Relaxed structures from a DFT study of CH2CCHC adsorbed on Sc/Si-terminated ScSi(010) (axes c < a < b)

They can include metastable forms and reference structures, such as a clean host or a free molecule. Learned potentials proposed many of the starting structures, and made any amorphous part.

A slab (C4H3Sc32Si32), relaxed in rev-vdW-DF2 with the first 32 atoms held:
71
Lattice="10.8048 0 0 -0.896 10.7675 0 0 0 25" pbc="T T F"
Sc 0.619 0.673 6
Sc 6.022 0.673 6
Sc 3.096 3.365 6
Sc 8.499 3.365 6
Sc 0.171 6.057 6
Sc 5.574 6.057 6
Sc 2.648 8.749 6
Sc 8.051 8.749 6
Si 3.321 0.673 6.562
Si 8.723 0.673 6.562
Si 0.395 3.365 6.562
Si 5.798 3.365 6.562
Si 2.873 6.057 6.562
Si 8.275 6.057 6.562
Si -0.053 8.749 6.562
Si 5.35 8.749 6.562
Si 4.559 2.019 8.182
Si 9.961 2.019 8.182
Si 1.634 4.711 8.182
Si 7.036 4.711 8.182
Si 4.111 7.403 8.182
Si 9.514 7.403 8.182
Si 1.186 10.095 8.182
Si 6.588 10.095 8.182
Sc 1.858 2.019 8.744
Sc 7.26 2.019 8.744
Sc 4.335 4.711 8.744
Sc 9.738 4.711 8.744
Sc 1.41 7.403 8.744
Sc 6.812 7.403 8.744
Sc 3.887 10.095 8.744
Sc 9.289 10.095 8.744
Sc 4.545 2.031 10.912
Sc 1.629 4.707 10.938
Sc 7.029 4.733 10.944
Sc 4.111 7.387 10.946
Sc 9.515 7.396 10.933
Sc 1.167 10.093 10.947
Sc 6.61 10.083 10.926
Sc 9.979 2.009 10.952
Si 7.297 2.069 11.443
Si 1.846 2.005 11.512
Si 4.334 4.717 11.512
Si 9.728 4.697 11.508
Si 1.412 7.404 11.497
Si 6.807 7.404 11.509
Si 3.843 10.064 11.475
Si 9.296 10.097 11.519
Si 6.044 0.69 12.845
Si 3.059 3.38 13.122
Si 8.088 8.702 13.1
Si 0.622 0.664 13.202
Si 8.493 3.342 13.171
Si 0.172 6.051 13.163
Si 5.575 6.067 13.188
Si 2.657 8.751 13.181
Sc 0.381 3.358 13.596
Sc 8.277 6.039 13.59
Sc 2.868 6.062 13.591
Sc -0.044 8.738 13.594
Sc 8.61 0.568 13.742
Sc 3.45 0.726 13.659
Sc 5.724 3.257 13.651
Sc 5.42 8.857 13.715
C 5.58 1.252 14.632
C 6.218 10.253 15.423
C 6.034 0.407 15.652
H 8.152 9.536 16.055
C 7.362 10.284 16.189
H 5.667 0.557 16.683
H 8.381 0.198 17.043

A slab (C4H3Sc32Si32), relaxed in rev-vdW-DF2 with the first 32 atoms held:
71
Lattice="10.8048 0 0 -0.896 10.7675 0 0 0 25" pbc="T T F"
Sc 0.619 0.673 6
Sc 6.022 0.673 6
Sc 3.096 3.365 6
Sc 8.499 3.365 6
Sc 0.171 6.057 6
Sc 5.574 6.057 6
Sc 2.648 8.749 6
Sc 8.051 8.749 6
Si 3.321 0.673 6.562
Si 8.723 0.673 6.562
Si 0.395 3.365 6.562
Si 5.798 3.365 6.562
Si 2.873 6.057 6.562
Si 8.275 6.057 6.562
Si -0.053 8.749 6.562
Si 5.35 8.749 6.562
Si 4.559 2.019 8.182
Si 9.961 2.019 8.182
Si 1.634 4.711 8.182
Si 7.036 4.711 8.182
Si 4.111 7.403 8.182
Si 9.514 7.403 8.182
Si 1.186 10.095 8.182
Si 6.588 10.095 8.182
Sc 1.858 2.019 8.744
Sc 7.26 2.019 8.744
Sc 4.335 4.711 8.744
Sc 9.738 4.711 8.744
Sc 1.41 7.403 8.744
Sc 6.812 7.403 8.744
Sc 3.887 10.095 8.744
Sc 9.289 10.095 8.744
Sc 4.558 2.004 10.946
Sc 9.963 2.012 10.933
Sc 1.615 4.71 10.947
Sc 7.058 4.7 10.926
Sc 4.096 7.415 10.912
Sc 1.18 10.091 10.938
Sc 6.58 10.117 10.944
Sc 9.53 7.393 10.952
Si 6.848 7.452 11.444
Si 1.859 2.021 11.497
Si 7.254 2.02 11.509
Si 4.291 4.681 11.476
Si 9.743 4.713 11.519
Si 1.397 7.389 11.511
Si 3.886 10.101 11.512
Si 9.279 10.081 11.508
Si 5.595 6.075 12.847
Si 8.535 3.318 13.101
Si 2.61 8.765 13.122
Si 0.619 0.668 13.163
Si 6.022 0.683 13.188
Si 3.104 3.368 13.181
Si 0.173 6.048 13.202
Si 8.044 8.726 13.171
Sc 3.315 0.679 13.59
Sc 8.725 0.655 13.59
Sc 0.403 3.354 13.594
Sc -0.068 8.742 13.596
Sc 5.866 3.473 13.715
Sc 8.163 5.953 13.741
Sc 2.999 6.11 13.659
Sc 5.275 8.642 13.651
C 5.125 6.64 14.632
C 6.658 4.873 15.424
C 5.575 5.793 15.652
H 8.595 4.168 16.057
C 7.802 4.913 16.188
H 5.205 5.939 16.683
H 7.921 5.598 17.04

A slab (C4H3Sc32Si32), relaxed in rev-vdW-DF2 with the first 32 atoms held:
71
Lattice="10.8048 0 0 -0.896 10.7675 0 0 0 25" pbc="T T F"
Sc 0.619 0.673 6
Sc 6.022 0.673 6
Sc 3.096 3.365 6
Sc 8.499 3.365 6
Sc 0.171 6.057 6
Sc 5.574 6.057 6
Sc 2.648 8.749 6
Sc 8.051 8.749 6
Si 3.321 0.673 6.562
Si 8.723 0.673 6.562
Si 0.395 3.365 6.562
Si 5.798 3.365 6.562
Si 2.873 6.057 6.562
Si 8.275 6.057 6.562
Si -0.053 8.749 6.562
Si 5.35 8.749 6.562
Si 4.559 2.019 8.182
Si 9.961 2.019 8.182
Si 1.634 4.711 8.182
Si 7.036 4.711 8.182
Si 4.111 7.403 8.182
Si 9.514 7.403 8.182
Si 1.186 10.095 8.182
Si 6.588 10.095 8.182
Sc 1.858 2.019 8.744
Sc 7.26 2.019 8.744
Sc 4.335 4.711 8.744
Sc 9.738 4.711 8.744
Sc 1.41 7.403 8.744
Sc 6.812 7.403 8.744
Sc 3.887 10.095 8.744
Sc 9.289 10.095 8.744
Sc 4.549 2.02 10.948
Sc 1.639 4.707 10.934
Sc 7.043 4.718 10.931
Sc 9.53 7.394 10.921
Sc 1.18 10.085 10.939
Sc 9.944 2.006 10.959
Sc 4.12 7.407 10.952
Sc 6.585 10.099 10.959
Si 1.839 2.011 11.504
Si 7.249 2.03 11.482
Si 4.338 4.723 11.503
Si 9.74 4.694 11.488
Si 1.426 7.398 11.506
Si 6.821 7.396 11.489
Si 3.855 10.065 11.472
Si 9.289 10.091 11.503
Si 5.97 0.699 13.07
Si 3.077 3.373 13.146
Si 8.514 3.359 13.15
Si 8.102 8.7 13.077
Si 0.578 0.661 13.177
Si 0.18 6.041 13.151
Si 5.579 6.088 13.155
Si 2.675 8.754 13.169
Sc 3.292 0.68 13.589
Sc 0.379 3.357 13.592
Sc 5.799 3.359 13.644
Sc 8.289 6.034 13.568
Sc 2.873 6.064 13.595
Sc -0.029 8.725 13.577
Sc 5.457 8.83 13.731
Sc 8.525 0.558 13.791
C 6.557 1.667 14.724
C 6.3 10.189 15.431
C 7.052 0.813 15.72
H 6.327 8.079 15.853
C 6.011 9.091 16.179
H 7.283 1.204 16.724
H 5.513 9.11 17.157

A slab (C4H3Sc32Si32), relaxed in rev-vdW-DF2 with the first 32 atoms held:
71
Lattice="10.8048 0 0 -0.896 10.7675 0 0 0 25" pbc="T T F"
Sc 0.619 0.673 6
Sc 6.022 0.673 6
Sc 3.096 3.365 6
Sc 8.499 3.365 6
Sc 0.171 6.057 6
Sc 5.574 6.057 6
Sc 2.648 8.749 6
Sc 8.051 8.749 6
Si 3.321 0.673 6.562
Si 8.723 0.673 6.562
Si 0.395 3.365 6.562
Si 5.798 3.365 6.562
Si 2.873 6.057 6.562
Si 8.275 6.057 6.562
Si -0.053 8.749 6.562
Si 5.35 8.749 6.562
Si 4.559 2.019 8.182
Si 9.961 2.019 8.182
Si 1.634 4.711 8.182
Si 7.036 4.711 8.182
Si 4.111 7.403 8.182
Si 9.514 7.403 8.182
Si 1.186 10.095 8.182
Si 6.588 10.095 8.182
Sc 1.858 2.019 8.744
Sc 7.26 2.019 8.744
Sc 4.335 4.711 8.744
Sc 9.738 4.711 8.744
Sc 1.41 7.403 8.744
Sc 6.812 7.403 8.744
Sc 3.887 10.095 8.744
Sc 9.289 10.095 8.744
Sc 4.561 2.009 10.948
Sc 7.042 4.718 10.931
Sc 9.503 7.418 10.921
Sc 1.177 10.088 10.939
Sc 6.584 10.099 10.934
Sc 9.965 2.028 10.952
Sc 1.638 4.708 10.959
Sc 4.099 7.384 10.959
Si 1.831 1.984 11.471
Si 7.272 2.022 11.503
Si 4.347 4.7 11.482
Si 9.73 4.719 11.489
Si 1.407 7.401 11.503
Si 6.796 7.404 11.488
Si 3.881 10.074 11.504
Si 9.283 10.11 11.506
Si 6.031 0.653 13.146
Si 3.126 3.315 13.069
Si 0.119 6.103 13.078
Si 5.567 6.072 13.149
Si 0.622 0.7 13.17
Si 8.529 3.372 13.154
Si 2.64 8.706 13.177
Si 8.034 8.756 13.151
Sc 3.33 0.645 13.589
Sc 8.73 0.673 13.595
Sc 5.791 3.365 13.644
Sc 8.251 6.069 13.568
Sc 5.343 8.731 13.592
Sc -0.079 8.77 13.577
Sc 0.466 3.478 13.73
Sc 2.774 5.849 13.792
C 4.044 3.978 14.726
C 1.752 4.431 15.433
C 3.15 4.397 15.723
H -0.354 4.294 15.855
C 0.68 4.051 16.178
H 3.52 4.656 16.727
H 0.739 3.552 17.153

A slab (C4H3Sc32Si32), relaxed in rev-vdW-DF2 with the first 32 atoms held:
71
Lattice="10.8048 0 0 -0.896 10.7675 0 0 0 25" pbc="T T F"
Sc 0.619 0.673 6
Sc 6.022 0.673 6
Sc 3.096 3.365 6
Sc 8.499 3.365 6
Sc 0.171 6.057 6
Sc 5.574 6.057 6
Sc 2.648 8.749 6
Sc 8.051 8.749 6
Si 3.321 0.673 6.562
Si 8.723 0.673 6.562
Si 0.395 3.365 6.562
Si 5.798 3.365 6.562
Si 2.873 6.057 6.562
Si 8.275 6.057 6.562
Si -0.053 8.749 6.562
Si 5.35 8.749 6.562
Si 4.559 2.019 8.182
Si 9.961 2.019 8.182
Si 1.634 4.711 8.182
Si 7.036 4.711 8.182
Si 4.111 7.403 8.182
Si 9.514 7.403 8.182
Si 1.186 10.095 8.182
Si 6.588 10.095 8.182
Sc 1.858 2.019 8.744
Sc 7.26 2.019 8.744
Sc 4.335 4.711 8.744
Sc 9.738 4.711 8.744
Sc 1.41 7.403 8.744
Sc 6.812 7.403 8.744
Sc 3.887 10.095 8.744
Sc 9.289 10.095 8.744
Sc 4.575 2.01 10.921
Sc 7.03 4.701 10.939
Sc 9.503 7.404 10.948
Sc 1.192 10.101 10.931
Sc 6.593 10.09 10.934
Sc 9.97 2.023 10.952
Sc 1.63 4.715 10.959
Sc 4.093 7.389 10.959
Si 1.866 2.012 11.489
Si 7.276 2.014 11.506
Si 4.333 4.707 11.503
Si 9.705 4.681 11.471
Si 1.398 7.413 11.482
Si 6.792 7.394 11.504
Si 3.889 10.078 11.488
Si 9.291 10.107 11.503
Si 3.147 3.316 13.077
Si 0.118 6.082 13.07
Si 2.663 8.743 13.149
Si 8.03 8.756 13.146
Si 0.624 0.704 13.154
Si 6.03 0.657 13.151
Si 8.524 3.37 13.169
Si 5.531 6.044 13.177
Sc 3.334 0.65 13.568
Sc 8.722 0.68 13.595
Sc 5.82 3.341 13.577
Sc 8.245 6.063 13.589
Sc -0.053 8.743 13.644
Sc 5.332 8.74 13.592
Sc 0.501 3.445 13.73
Sc 2.673 5.941 13.792
C 0.704 7.053 14.725
C 1.343 4.806 15.432
C 1.196 6.197 15.722
H 1.373 2.696 15.856
C 1.05 3.708 16.178
H 1.425 6.588 16.726
H 0.546 3.728 17.153
